Relaxed structures from a DFT study of Os on Ta's site in Ta (Im-3m)

They can include metastable forms and reference structures, such as a clean host or a free molecule. Learned potentials proposed many of the starting structures, and made any amorphous part.

A periodic cell (OsTa215), relaxed in r2SCAN:
216
Lattice="-9.9163 9.9163 9.9163 9.9163 -9.9163 9.9163 9.9163 9.9163 -9.9163" pbc="T T T"
Ta 8.301 8.301 -8.301
Ta 6.621 6.621 -6.621
Ta 9.916 6.623 -6.623
Ta 6.623 9.916 -6.623
Ta 4.958 4.958 -4.958
Ta 8.264 4.962 -4.962
Ta 11.569 4.962 -4.962
Ta 4.962 8.264 -4.962
Ta 8.266 8.266 -4.965
Ta 4.962 11.569 -4.962
Ta 3.295 3.295 -3.295
Ta 6.608 3.305 -3.305
Ta 9.916 3.308 -3.308
Ta 13.225 3.305 -3.305
Ta 3.305 6.608 -3.305
Ta 6.611 6.611 -3.309
Ta 9.916 6.614 -3.309
Ta 3.308 9.916 -3.308
Ta 6.614 9.916 -3.309
Ta 3.305 13.225 -3.305
Ta 4.951 1.651 -1.651
Ta 8.267 1.654 -1.654
Ta 11.566 1.654 -1.654
Ta 14.881 1.651 -1.651
Ta 1.651 4.951 -1.651
Ta 4.954 4.954 -1.653
Ta 8.262 4.958 -1.654
Ta 11.571 4.958 -1.654
Ta 1.654 8.267 -1.654
Ta 4.958 8.262 -1.654
Ta 1.654 11.566 -1.654
Ta 4.958 11.571 -1.654
Ta 1.651 14.881 -1.651
Ta 1.615 1.615 -1.615
Ta 8.262 8.262 -1.65
Os 0 0 0
Ta 3.329 0 0
Ta 6.616 0 0
Ta 9.916 0 0
Ta 13.217 0 0
Ta 16.504 0 0
Ta 0 3.329 0
Ta 3.293 3.293 0
Ta 6.607 3.302 0
Ta 9.916 3.308 0
Ta 13.226 3.302 0
Ta 0 6.616 0
Ta 3.302 6.607 0
Ta 6.608 6.608 0
Ta 9.916 6.608 0
Ta 0 9.916 0
Ta 3.308 9.916 0
Ta 6.608 9.916 0
Ta 0 13.217 0
Ta 3.302 13.226 0
Ta 0 16.504 0
Ta 1.615 -1.615 1.615
Ta -1.615 1.615 1.615
Ta 1.615 1.615 1.615
Ta 8.262 8.262 1.65
Ta 4.951 -1.651 1.651
Ta 8.267 -1.654 1.654
Ta 11.566 -1.654 1.654
Ta 14.881 -1.651 1.651
Ta 4.951 1.651 1.651
Ta 8.267 1.654 1.654
Ta 11.566 1.654 1.654
Ta 14.881 1.651 1.651
Ta -1.651 4.951 1.651
Ta 1.651 4.951 1.651
Ta 4.954 4.954 1.653
Ta 8.262 4.958 1.654
Ta 11.571 4.958 1.654
Ta -1.654 8.267 1.654
Ta 1.654 8.267 1.654
Ta 4.958 8.262 1.654
Ta -1.654 11.566 1.654
Ta 1.654 11.566 1.654
Ta 4.958 11.571 1.654
Ta -1.651 14.881 1.651
Ta 1.651 14.881 1.651
Ta 3.295 -3.295 3.295
Ta 6.608 -3.305 3.305
Ta 9.916 -3.308 3.308
Ta 13.225 -3.305 3.305
Ta 0 0 3.329
Ta 3.293 0 3.293
Ta 6.607 0 3.302
Ta 9.916 0 3.308
Ta 13.226 0 3.302
Ta -3.295 3.295 3.295
Ta 0 3.293 3.293
Ta 3.295 3.295 3.295
Ta 6.608 3.305 3.305
Ta 9.916 3.308 3.308
Ta 13.225 3.305 3.305
Ta -3.305 6.608 3.305
Ta 0 6.607 3.302
Ta 3.305 6.608 3.305
Ta 6.611 6.611 3.309
Ta 9.916 6.614 3.309
Ta -3.308 9.916 3.308
Ta 0 9.916 3.308
Ta 3.308 9.916 3.308
Ta 6.614 9.916 3.309
Ta -3.305 13.225 3.305
Ta 0 13.226 3.302
Ta 3.305 13.225 3.305
Ta 4.958 -4.958 4.958
Ta 8.264 -4.962 4.962
Ta 11.569 -4.962 4.962
Ta 1.651 -1.651 4.951
Ta 4.954 -1.653 4.954
Ta 8.262 -1.654 4.958
Ta 11.571 -1.654 4.958
Ta -1.651 1.651 4.951
Ta 1.651 1.651 4.951
Ta 4.954 1.653 4.954
Ta 8.262 1.654 4.958
Ta 11.571 1.654 4.958
Ta -4.958 4.958 4.958
Ta -1.653 4.954 4.954
Ta 1.653 4.954 4.954
Ta 4.958 4.958 4.958
Ta 8.264 4.962 4.962
Ta 11.569 4.962 4.962
Ta -4.962 8.264 4.962
Ta -1.654 8.262 4.958
Ta 1.654 8.262 4.958
Ta 4.962 8.264 4.962
Ta 8.266 8.266 4.965
Ta -4.962 11.569 4.962
Ta -1.654 11.571 4.958
Ta 1.654 11.571 4.958
Ta 4.962 11.569 4.962
Ta 6.621 -6.621 6.621
Ta 9.916 -6.623 6.623
Ta 3.305 -3.305 6.608
Ta 6.611 -3.309 6.611
Ta 9.916 -3.309 6.614
Ta 0 0 6.616
Ta 3.302 0 6.607
Ta 6.608 0 6.608
Ta 9.916 0 6.608
Ta -3.305 3.305 6.608
Ta 0 3.302 6.607
Ta 3.305 3.305 6.608
Ta 6.611 3.309 6.611
Ta 9.916 3.309 6.614
Ta -6.621 6.621 6.621
Ta -3.309 6.611 6.611
Ta 0 6.608 6.608
Ta 3.309 6.611 6.611
Ta 6.621 6.621 6.621
Ta 9.916 6.623 6.623
Ta -6.623 9.916 6.623
Ta -3.309 9.916 6.614
Ta 0 9.916 6.608
Ta 3.309 9.916 6.614
Ta 6.623 9.916 6.623
Ta 8.301 -8.301 8.301
Ta 4.962 -4.962 8.264
Ta 8.266 -4.965 8.266
Ta 1.654 -1.654 8.267
Ta 4.958 -1.654 8.262
Ta 8.262 -1.65 8.262
Ta 8.262 1.65 8.262
Ta -1.654 1.654 8.267
Ta 1.654 1.654 8.267
Ta 4.958 1.654 8.262
Ta -4.962 4.962 8.264
Ta -1.654 4.958 8.262
Ta 1.654 4.958 8.262
Ta 4.962 4.962 8.264
Ta 8.266 4.965 8.266
Ta -8.301 8.301 8.301
Ta -4.965 8.266 8.266
Ta -1.65 8.262 8.262
Ta 1.65 8.262 8.262
Ta 4.965 8.266 8.266
Ta 8.301 8.301 8.301
Ta 6.623 -6.623 9.916
Ta 3.308 -3.308 9.916
Ta 6.614 -3.309 9.916
Ta 0 0 9.916
Ta 3.308 0 9.916
Ta 6.608 0 9.916
Ta -3.308 3.308 9.916
Ta 0 3.308 9.916
Ta 3.308 3.308 9.916
Ta 6.614 3.309 9.916
Ta -6.623 6.623 9.916
Ta -3.309 6.614 9.916
Ta 0 6.608 9.916
Ta 3.309 6.614 9.916
Ta 6.623 6.623 9.916
Ta 4.962 -4.962 11.569
Ta 1.654 -1.654 11.566
Ta 4.958 -1.654 11.571
Ta -1.654 1.654 11.566
Ta 1.654 1.654 11.566
Ta 4.958 1.654 11.571
Ta -4.962 4.962 11.569
Ta -1.654 4.958 11.571
Ta 1.654 4.958 11.571
Ta 4.962 4.962 11.569
Ta 3.305 -3.305 13.225
Ta 0 0 13.217
Ta 3.302 0 13.226
Ta -3.305 3.305 13.225
Ta 0 3.302 13.226
Ta 3.305 3.305 13.225
Ta 1.651 -1.651 14.881
Ta -1.651 1.651 14.881
Ta 1.651 1.651 14.881
Ta 0 0 16.504
